Relaxed structures from a DFT study of Co on Ti's site at the prismatic ⟨a⟩ edge dislocation in Ti (P63/mmc)

They can include metastable forms and reference structures, such as a clean host or a free molecule. Learned potentials proposed many of the starting structures, and made any amorphous part.

The defect in the dipole's cell (CoTi647), relaxed in PBEsol with the first 422 atoms held:
648
Lattice="39.0903 0 0 1.3669 30.2865 0 0 0 9.1859" pbc="T T T"
Ti 23.411 1.481 0.001
Ti 20.424 1.571 0.001
Ti 2.349 1.72 0.001
Ti 17.387 1.731 0.001
Ti 5.351 1.794 0.001
Ti 8.366 1.8 0.001
Ti 11.387 1.804 0.001
Ti 14.396 1.802 0.001
Ti 24.913 3.932 0.001
Ti 27.893 3.876 0.001
Ti 21.937 4.013 0.001
Ti 36.849 3.979 0.001
Ti 0.764 4.079 0.001
Ti 18.945 4.115 0.001
Ti 3.854 4.269 0.001
Ti 6.862 4.295 0.001
Ti 9.87 4.295 0.001
Ti 12.877 4.305 0.001
Ti 15.878 4.289 0.001
Ti 26.432 6.398 0.001
Ti 29.382 6.362 0.001
Ti 32.337 6.375 0.001
Ti 35.302 6.436 0.001
Ti 23.477 6.478 0.001
Ti 38.282 6.525 0.001
Ti 2.228 6.642 0.002
Ti 20.506 6.574 0.001
Ti 17.483 6.685 0.001
Ti 5.391 6.898 0.001
Ti 8.375 6.884 0.002
Ti 11.351 6.891 0.001
Ti 14.333 6.92 0.001
Ti 27.943 8.894 0.002
Ti 30.827 8.877 0.002
Ti 33.71 8.913 0.002
Ti 25.071 8.961 0.001
Ti 36.578 9 0.001
Ti 22.211 9.059 0.001
Ti 39.423 9.109 0.001
Ti 19.377 9.171 0.001
Ti 3.113 9.296 0.001
Ti 16.602 9.344 0.001
Ti 5.839 9.607 0.001
Ti 8.523 9.632 0
Ti 11.192 9.638 0.001
Ti 13.875 9.627 0
Ti 29.385 11.42 0.002
Ti 32.224 11.43 0.001
Ti 26.554 11.479 0.002
Ti 35.054 11.508 0.001
Ti 23.729 11.575 0.001
Ti 37.869 11.627 0.001
Ti 20.923 11.703 0.001
Ti 1.561 11.802 0.001
Ti 18.141 11.864 0.001
Ti 4.327 12.024 0.001
Ti 15.372 12.058 0
Ti 7.117 12.158 0
Ti 9.85 12.176 0
Ti 12.583 12.172 0
Ti 25.189 14.102 0.001
Ti 22.401 14.231 0.001
Ti 19.621 14.385 0.001
Ti 2.85 14.49 0
Ti 16.836 14.532 0
Ti 5.649 14.619 0
Ti 14.035 14.642 0
Ti 8.451 14.713 0
Ti 11.234 14.721 0
Ti 23.858 16.759 0.001
Ti 21.082 16.904 0.001
Ti 18.288 17.035 0.001
Ti 15.478 17.134 0
Ti 7.008 17.199 0
Ti 12.66 17.216 0
Ti 9.834 17.254 0
Ti 22.557 19.407 0.001
Ti 19.756 19.527 0.001
Ti 16.933 19.626 0.001
Ti 8.393 19.742 0
Ti 14.098 19.705 0
Ti 11.25 19.751 0
Ti 21.252 21.999 0.001
Ti 18.423 22.095 0.001
Ti 6.919 22.209 0
Ti 9.806 22.24 0
Ti 12.693 22.23 0
Ti 15.567 22.177 0
Ti 17.145 24.63 0.001
Ti 20.098 24.551 0.001
Ti 8.299 24.703 0.001
Ti 11.252 24.716 0.001
Ti 14.201 24.69 0
Ti 21.702 26.948 0.001
Ti 6.763 27.138 0.001
Ti 15.732 27.129 0.001
Ti 18.709 27.059 0.001
Ti 9.754 27.17 0.001
Ti 12.748 27.167 0.001
Ti 23.264 29.322 0.001
Ti 20.234 29.476 0.001
Ti 5.241 29.573 0.001
Ti 8.236 29.614 0.001
Ti 11.249 29.623 0.001
Ti 14.257 29.614 0.001
Ti 17.243 29.571 0.001
Ti 21.884 0.766 2.297
Ti 18.854 0.921 2.297
Ti 3.864 1.004 2.298
Ti 6.856 1.041 2.298
Ti 9.875 1.048 2.298
Ti 12.889 1.037 2.298
Ti 15.872 0.995 2.297
Ti 26.385 3.129 2.298
Ti 23.403 3.187 2.298
Ti 20.412 3.292 2.297
Ti 38.373 3.281 2.298
Ti 2.346 3.454 2.298
Ti 5.339 3.489 2.298
Ti 8.357 3.471 2.298
Ti 11.383 3.473 2.298
Ti 14.395 3.491 2.297
Ti 17.376 3.454 2.297
Ti 24.949 5.619 2.298
Ti 27.9 5.572 2.298
Ti 30.854 5.567 2.298
Ti 33.814 5.604 2.298
Ti 22 5.694 2.297
Ti 36.776 5.669 2.298
Ti 0.678 5.772 2.298
Ti 19.022 5.796 2.297
Ti 3.771 5.925 2.298
Ti 6.843 5.861 2.298
Ti 9.865 5.852 2.298
Ti 12.887 5.869 2.298
Ti 15.95 5.94 2.297
Ti 29.377 8.042 2.298
Ti 23.627 8.146 2.298
Ti 26.494 8.072 2.298
Ti 32.266 8.056 2.298
Ti 35.148 8.111 2.298
Ti 20.787 8.239 2.297
Ti 38.002 8.199 2.298
Ti 1.756 8.311 2.298
Ti 7.156 8.42 2.299
Ti 9.861 8.409 2.297
Ti 12.566 8.43 2.298
Ti 17.958 8.35 2.297
Ti 4.507 8.522 2.297
Ti 15.214 8.545 2.297
Ti 27.948 10.547 2.298
Ti 30.805 10.533 2.298
Ti 25.107 10.613 2.298
Ti 33.66 10.571 2.298
Ti 22.278 10.708 2.297
Ti 36.501 10.655 2.298
Ti 19.467 10.822 2.297
Ti 39.325 10.765 2.298
Ti 3.027 10.933 2.298
Ti 8.491 11.031 2.296
Ti 11.216 11.036 2.297
Ti 16.682 10.976 2.297
Ti 5.783 11.106 2.297
Ti 13.925 11.126 2.296
Ti 26.55 13.103 2.298
Ti 23.738 13.198 2.298
Ti 20.94 13.322 2.297
Ti 1.539 13.408 2.297
Ti 18.159 13.468 2.297
Ti 4.312 13.583 2.297
Ti 15.382 13.616 2.296
Ti 7.101 13.678 2.296
Ti 9.845 13.676 2.296
Ti 12.59 13.691 2.296
Ti 25.184 15.696 2.298
Ti 22.398 15.835 2.297
Ti 19.62 15.993 2.297
Ti 16.836 16.133 2.297
Ti 5.642 16.208 2.297
Ti 14.029 16.231 2.296
Ti 8.444 16.283 2.297
Ti 11.225 16.29 2.296
Ti 21.103 18.517 2.297
Ti 18.306 18.656 2.297
Ti 6.988 18.82 2.297
Ti 12.653 18.835 2.297
Ti 15.484 18.76 2.297
Ti 9.82 18.866 2.297
Ti 22.653 21.05 2.297
Ti 19.839 21.173 2.297
Ti 16.987 21.277 2.297
Ti 8.358 21.395 2.297
Ti 11.242 21.402 2.297
Ti 14.12 21.357 2.297
Ti 21.61 23.662 2.297
Ti 15.668 23.847 2.297
Ti 18.626 23.76 2.297
Ti 6.816 23.886 2.297
Ti 9.772 23.919 2.297
Ti 12.721 23.905 2.297
Ti 20.179 26.227 2.297
Ti 17.201 26.312 2.297
Ti 8.265 26.399 2.297
Ti 11.247 26.414 2.297
Ti 14.226 26.38 2.297
Ti 21.695 28.668 2.297
Ti 6.75 28.849 2.297
Ti 15.731 28.833 2.297
Ti 18.706 28.764 2.297
Ti 9.744 28.885 2.297
Ti 12.745 28.879 2.297
Ti 23.411 1.481 4.594
Ti 20.424 1.571 4.594
Ti 2.349 1.72 4.594
Ti 17.387 1.73 4.594
Ti 5.351 1.794 4.594
Ti 8.366 1.8 4.594
Ti 11.387 1.803 4.594
Ti 14.396 1.802 4.594
Ti 24.913 3.932 4.594
Ti 27.893 3.875 4.594
Ti 21.937 4.013 4.594
Ti 36.849 3.979 4.594
Ti 0.764 4.079 4.594
Ti 18.945 4.115 4.594
Ti 3.854 4.269 4.594
Ti 6.862 4.295 4.594
Ti 9.87 4.295 4.594
Ti 12.877 4.305 4.594
Ti 15.878 4.289 4.594
Ti 26.432 6.398 4.594
Ti 29.382 6.362 4.594
Ti 32.337 6.375 4.594
Ti 35.302 6.436 4.594
Ti 23.477 6.478 4.594
Ti 38.282 6.525 4.594
Ti 2.228 6.642 4.595
Ti 20.506 6.574 4.594
Ti 17.483 6.685 4.594
Ti 5.39 6.898 4.594
Ti 8.375 6.884 4.595
Ti 11.351 6.89 4.594
Ti 14.332 6.92 4.594
Ti 27.943 8.894 4.594
Ti 30.827 8.877 4.595
Ti 33.71 8.913 4.595
Ti 25.071 8.961 4.594
Ti 36.578 9 4.594
Ti 22.211 9.059 4.594
Ti 39.423 9.109 4.594
Ti 19.377 9.171 4.594
Ti 3.113 9.296 4.594
Ti 16.602 9.344 4.594
Ti 5.839 9.607 4.594
Ti 8.523 9.632 4.593
Ti 11.192 9.638 4.594
Ti 13.875 9.628 4.593
Ti 29.385 11.419 4.595
Ti 32.224 11.43 4.594
Ti 26.554 11.479 4.594
Ti 35.054 11.508 4.594
Ti 23.729 11.575 4.594
Ti 37.869 11.626 4.594
Ti 20.923 11.703 4.594
Ti 1.561 11.802 4.594
Ti 18.142 11.864 4.594
Ti 4.327 12.024 4.593
Ti 15.372 12.058 4.593
Ti 7.117 12.158 4.593
Ti 9.85 12.176 4.593
Ti 12.583 12.172 4.593
Ti 25.189 14.102 4.594
Ti 22.401 14.23 4.594
Ti 19.621 14.385 4.594
Ti 2.85 14.49 4.593
Ti 16.836 14.532 4.593
Ti 5.649 14.619 4.593
Ti 14.035 14.642 4.593
Ti 8.451 14.714 4.593
Ti 11.234 14.721 4.593
Ti 23.858 16.759 4.594
Ti 21.082 16.904 4.594
Ti 18.288 17.035 4.594
Ti 15.478 17.134 4.593
Ti 7.008 17.199 4.593
Ti 12.66 17.216 4.593
Ti 9.834 17.254 4.593
Ti 22.557 19.407 4.594
Ti 19.756 19.527 4.594
Ti 16.933 19.626 4.593
Ti 8.393 19.742 4.593
Ti 14.098 19.705 4.593
Ti 11.25 19.751 4.593
Ti 21.252 21.999 4.594
Ti 18.423 22.095 4.593
Ti 6.919 22.209 4.593
Ti 9.806 22.24 4.593
Ti 12.693 22.23 4.593
Ti 15.567 22.177 4.593
Ti 17.145 24.63 4.593
Ti 20.098 24.551 4.594
Ti 8.299 24.703 4.593
Ti 11.252 24.716 4.593
Ti 14.201 24.69 4.593
Ti 21.702 26.948 4.594
Ti 6.763 27.138 4.594
Ti 15.732 27.129 4.594
Ti 18.709 27.059 4.594
Ti 9.754 27.17 4.594
Ti 12.748 27.167 4.594
Ti 23.264 29.322 4.594
Ti 20.234 29.476 4.594
Ti 5.241 29.573 4.594
Ti 8.236 29.614 4.594
Ti 11.249 29.623 4.594
Ti 14.257 29.615 4.594
Ti 17.243 29.571 4.594
Ti 21.884 0.766 6.89
Ti 18.854 0.92 6.89
Ti 3.864 1.004 6.89
Ti 6.856 1.041 6.891
Ti 9.875 1.048 6.891
Ti 12.889 1.037 6.89
Ti 15.872 0.995 6.89
Ti 26.385 3.129 6.891
Ti 23.403 3.187 6.89
Ti 20.412 3.292 6.89
Ti 38.373 3.281 6.891
Ti 2.346 3.454 6.891
Ti 5.339 3.489 6.891
Ti 8.357 3.471 6.891
Ti 11.383 3.473 6.891
Ti 14.395 3.491 6.89
Ti 17.376 3.454 6.89
Ti 24.949 5.619 6.891
Ti 27.901 5.572 6.891
Ti 30.854 5.567 6.891
Ti 33.814 5.604 6.891
Ti 22 5.694 6.89
Ti 36.776 5.669 6.891
Ti 0.678 5.773 6.891
Ti 19.022 5.796 6.89
Ti 3.771 5.925 6.891
Ti 6.843 5.861 6.89
Ti 9.865 5.852 6.891
Ti 12.887 5.869 6.891
Ti 15.95 5.94 6.89
Ti 29.377 8.042 6.891
Ti 23.627 8.146 6.891
Ti 26.494 8.072 6.891
Ti 32.266 8.056 6.891
Ti 35.148 8.111 6.891
Ti 20.787 8.239 6.89
Ti 38.002 8.199 6.891
Ti 1.756 8.311 6.891
Ti 7.156 8.42 6.893
Ti 9.861 8.409 6.89
Ti 12.566 8.43 6.89
Ti 17.958 8.35 6.89
Ti 4.507 8.522 6.89
Ti 15.214 8.545 6.89
Ti 27.948 10.547 6.891
Ti 30.805 10.533 6.891
Ti 25.107 10.613 6.891
Ti 33.66 10.571 6.891
Ti 22.278 10.708 6.89
Ti 36.501 10.655 6.891
Ti 19.467 10.822 6.89
Ti 39.325 10.765 6.891
Ti 3.027 10.933 6.891
Ti 8.491 11.031 6.889
Ti 11.216 11.037 6.89
Ti 16.682 10.977 6.89
Ti 5.783 11.106 6.89
Ti 13.925 11.126 6.889
Ti 26.55 13.103 6.891
Ti 23.738 13.198 6.891
Ti 20.94 13.322 6.89
Ti 1.539 13.408 6.89
Ti 18.159 13.468 6.89
Ti 4.312 13.583 6.89
Ti 15.382 13.616 6.889
Ti 7.101 13.678 6.889
Ti 9.845 13.676 6.89
Ti 12.59 13.691 6.889
Ti 25.184 15.696 6.891
Ti 22.398 15.835 6.89
Ti 19.62 15.993 6.89
Ti 16.835 16.133 6.89
Ti 5.642 16.209 6.89
Ti 14.029 16.231 6.89
Ti 8.444 16.283 6.89
Ti 11.226 16.29 6.89
Ti 21.103 18.517 6.89
Ti 18.306 18.656 6.89
Ti 6.988 18.82 6.89
Ti 12.653 18.835 6.89
Ti 15.484 18.76 6.89
Ti 9.82 18.866 6.89
Ti 22.653 21.05 6.89
Ti 19.839 21.173 6.89
Ti 16.987 21.277 6.89
Ti 8.358 21.395 6.89
Ti 11.242 21.402 6.89
Ti 14.12 21.357 6.89
Ti 21.61 23.662 6.89
Ti 15.668 23.847 6.89
Ti 18.626 23.76 6.89
Ti 6.816 23.886 6.89
Ti 9.772 23.919 6.89
Ti 12.721 23.905 6.89
Ti 20.179 26.227 6.89
Ti 17.201 26.312 6.89
Ti 8.265 26.399 6.89
Ti 11.247 26.414 6.89
Ti 14.226 26.38 6.89
Ti 21.695 28.668 6.89
Ti 6.75 28.849 6.89
Ti 15.731 28.832 6.89
Ti 18.706 28.764 6.89
Ti 9.744 28.885 6.89
Ti 12.745 28.879 6.89
Ti 29.388 1.387 0.008
Ti 32.382 1.409 0.003
Ti 38.386 1.561 0.007
Ti 33.858 3.908 0.01
Ti 27.996 14.014 0.002
Ti 30.801 13.993 0.003
Ti 36.374 14.155 0.007
Ti 26.637 16.623 0.003
Ti 32.175 16.634 0.003
Ti 1.383 16.974 0.01
Ti 4.188 17.099 -0.001
Ti 28.073 19.151 0.007
Ti 30.793 19.224 0.029
Ti 25.332 19.256 -0.001
Ti 5.545 19.676 0.005
Ti 1.168 22.03 0.028
Ti 23.097 24.45 0.001
Ti 26.253 24.35 0.004
Ti 5.346 24.65 0.007
Ti 30.812 26.734 0.047
Ti 33.8 26.793 0.015
Ti 39.837 26.946 0.029
Ti 26.254 29.248 0.006
Ti 29.267 29.199 0.015
Ti 36.19 19.301 0.064
Ti 35.283 29.261 0.054
Ti 32.01 21.884 0.174
Ti 35.528 24.469 0.252
Ti 27.87 0.648 2.298
Ti 30.886 0.633 2.298
Ti 24.877 0.686 2.297
Ti 33.901 0.732 2.297
Ti 36.904 0.775 2.298
Ti 0.871 0.923 2.298
Ti 29.381 3.107 2.298
Ti 32.35 3.127 2.298
Ti 35.377 3.181 2.298
Ti 29.378 13.046 2.298
Ti 32.205 13.045 2.297
Ti 35.031 13.129 2.297
Ti 37.841 13.255 2.298
Ti 27.992 15.598 2.298
Ti 30.793 15.567 2.298
Ti 33.575 15.612 2.297
Ti 36.367 15.761 2.297
Ti 39.14 15.917 2.297
Ti 2.84 16.081 2.297
Ti 29.424 18.086 2.297
Ti 32.19 18.121 2.297
Ti 26.64 18.159 2.298
Ti 34.828 18.201 2.297
Ti 23.873 18.339 2.297
Ti 37.661 18.407 2.297
Ti 1.346 18.607 2.297
Ti 4.152 18.724 2.297
Ti 28.068 20.614 2.298
Ti 33.438 20.59 2.297
Ti 30.712 20.67 2.297
Ti 25.385 20.84 2.297
Ti 35.994 21.044 2.297
Ti 38.809 21.057 2.297
Ti 2.61 21.217 2.297
Ti 5.476 21.337 2.297
Ti 27.811 23.358 2.298
Ti 33.796 23.381 2.298
Ti 24.673 23.546 2.298
Ti 30.746 23.471 2.299
Ti 37.145 23.464 2.297
Ti 40.002 23.743 2.297
Ti 3.85 23.804 2.297
Ti 32.326 25.826 2.297
Ti 26.232 25.993 2.298
Ti 29.213 25.972 2.298
Ti 23.176 26.123 2.297
Ti 38.264 26.096 2.297
Ti 2.308 26.249 2.297
Ti 35.343 26.241 2.297
Ti 5.279 26.349 2.297
Ti 24.722 28.516 2.297
Ti 27.73 28.464 2.297
Ti 30.799 28.457 2.297
Ti 33.687 28.492 2.298
Ti 36.891 28.562 2.298
Ti 39.843 28.703 2.297
Ti 3.755 28.781 2.297
Ti 35.528 24.469 4.343
Ti 32.01 21.883 4.422
Ti 36.189 19.301 4.531
Ti 30.812 26.735 4.548
Ti 35.283 29.261 4.541
Ti 26.399 1.406 4.599
Ti 29.389 1.387 4.588
Ti 32.382 1.409 4.592
Ti 35.378 1.468 4.601
Ti 38.385 1.561 4.588
Ti 30.872 3.869 4.602
Ti 33.858 3.908 4.585
Ti 27.996 14.014 4.594
Ti 30.801 13.993 4.593
Ti 33.581 14.039 4.598
Ti 36.373 14.155 4.588
Ti 39.158 14.314 4.596
Ti 26.637 16.623 4.593
Ti 29.419 16.572 4.6
Ti 32.175 16.634 4.592
Ti 34.898 16.678 4.6
Ti 37.675 16.816 4.604
Ti 1.383 16.974 4.584
Ti 4.188 17.099 4.595
Ti 28.073 19.151 4.588
Ti 30.792 19.222 4.565
Ti 25.332 19.256 4.596
Ti 38.991 19.431 4.6
Ti 2.709 19.58 4.603
Ti 5.545 19.676 4.589
Ti 26.753 21.746 4.594
Ti 29.371 21.844 4.597
Ti 24.054 21.881 4.597
Ti 37.444 21.863 4.638
Ti 1.168 22.031 4.566
Ti 4.033 22.133 4.595
Ti 23.097 24.45 4.594
Ti 26.253 24.35 4.591
Ti 29.352 24.401 4.608
Ti 38.511 24.439 4.631
Ti 2.394 24.564 4.612
Ti 5.346 24.65 4.587
Ti 24.75 26.784 4.6
Ti 27.765 26.775 4.607
Ti 33.801 26.792 4.579
Ti 39.837 26.946 4.566
Ti 3.769 27.07 4.601
Ti 26.254 29.248 4.589
Ti 29.267 29.198 4.58
Ti 32.265 29.221 4.638
Ti 38.29 29.341 4.619
Ti 2.228 29.466 4.604
Ti 34.746 22.055 4.717
Ti 36.808 26.843 4.654
Ti 33.512 19.435 4.779
Ti 32.653 24.315 4.877
Ti 27.896 0.636 6.891
Ti 24.87 0.681 6.891
Ti 30.885 0.675 6.891
Ti 33.888 0.664 6.891
Ti 36.922 0.786 6.891
Ti 0.852 0.926 6.89
Ti 29.369 3.098 6.891
Ti 32.389 3.123 6.891
Ti 35.357 3.185 6.891
Ti 29.378 13.047 6.891
Ti 32.206 13.045 6.891
Ti 35.032 13.13 6.891
Ti 37.836 13.255 6.89
Ti 27.988 15.594 6.891
Ti 30.8 15.561 6.891
Ti 33.57 15.621 6.89
Ti 36.364 15.729 6.89
Ti 39.153 15.926 6.89
Ti 2.836 16.087 6.89
Ti 29.422 18.094 6.89
Ti 32.128 18.116 6.89
Ti 26.647 18.158 6.891
Ti 34.921 18.209 6.89
Ti 23.876 18.341 6.89
Ti 37.638 18.433 6.89
Ti 1.343 18.579 6.89
Ti 4.162 18.731 6.89
Ti 28.091 20.604 6.891
Ti 30.752 20.565 6.889
Ti 25.396 20.849 6.89
Ti 35.978 20.781 6.89
Ti 38.858 21.087 6.89
Ti 2.585 21.249 6.89
Ti 5.471 21.325 6.89
Ti 33.211 21.305 6.891
Ti 27.818 23.345 6.891
Ti 30.779 23.305 6.891
Co 34.119 23.513 6.89
Ti 36.772 23.475 6.891
Ti 24.679 23.555 6.891
Ti 39.956 23.659 6.89
Ti 3.876 23.81 6.89
Ti 35.123 25.813 6.891
Ti 26.259 25.975 6.891
Ti 29.285 25.97 6.89
Ti 23.172 26.123 6.89
Ti 32.252 26.09 6.89
Ti 38.359 26.111 6.89
Ti 2.256 26.261 6.89
Ti 5.274 26.335 6.89
Ti 30.718 28.437 6.891
Ti 24.735 28.516 6.89
Ti 27.727 28.486 6.891
Ti 33.853 28.468 6.89
Ti 36.742 28.552 6.89
Ti 39.82 28.643 6.891
Ti 3.77 28.786 6.89
Ti 32.654 24.315 8.904
Ti 33.512 19.434 9.002
Ti 37.444 21.863 9.143
Ti 34.746 22.055 9.065
Ti 38.51 24.44 9.15
Ti 36.809 26.844 9.127
Ti 32.266 29.221 9.142
Ti 26.399 1.406 9.182
Ti 35.379 1.468 9.18
Ti 30.872 3.869 9.179
Ti 33.581 14.039 9.183
Ti 39.158 14.314 9.184
Ti 29.419 16.573 9.181
Ti 34.898 16.678 9.18
Ti 37.675 16.816 9.176
Ti 38.991 19.431 9.18
Ti 2.709 19.58 9.177
Ti 26.754 21.746 9.184
Ti 29.371 21.843 9.183
Ti 24.054 21.881 9.184
Ti 4.033 22.133 9.185
Ti 29.353 24.401 9.173
Ti 2.395 24.564 9.168
Ti 24.75 26.784 9.181
Ti 27.765 26.774 9.174
Ti 3.769 27.07 9.179
Ti 38.289 29.341 9.162
Ti 2.228 29.466 9.178
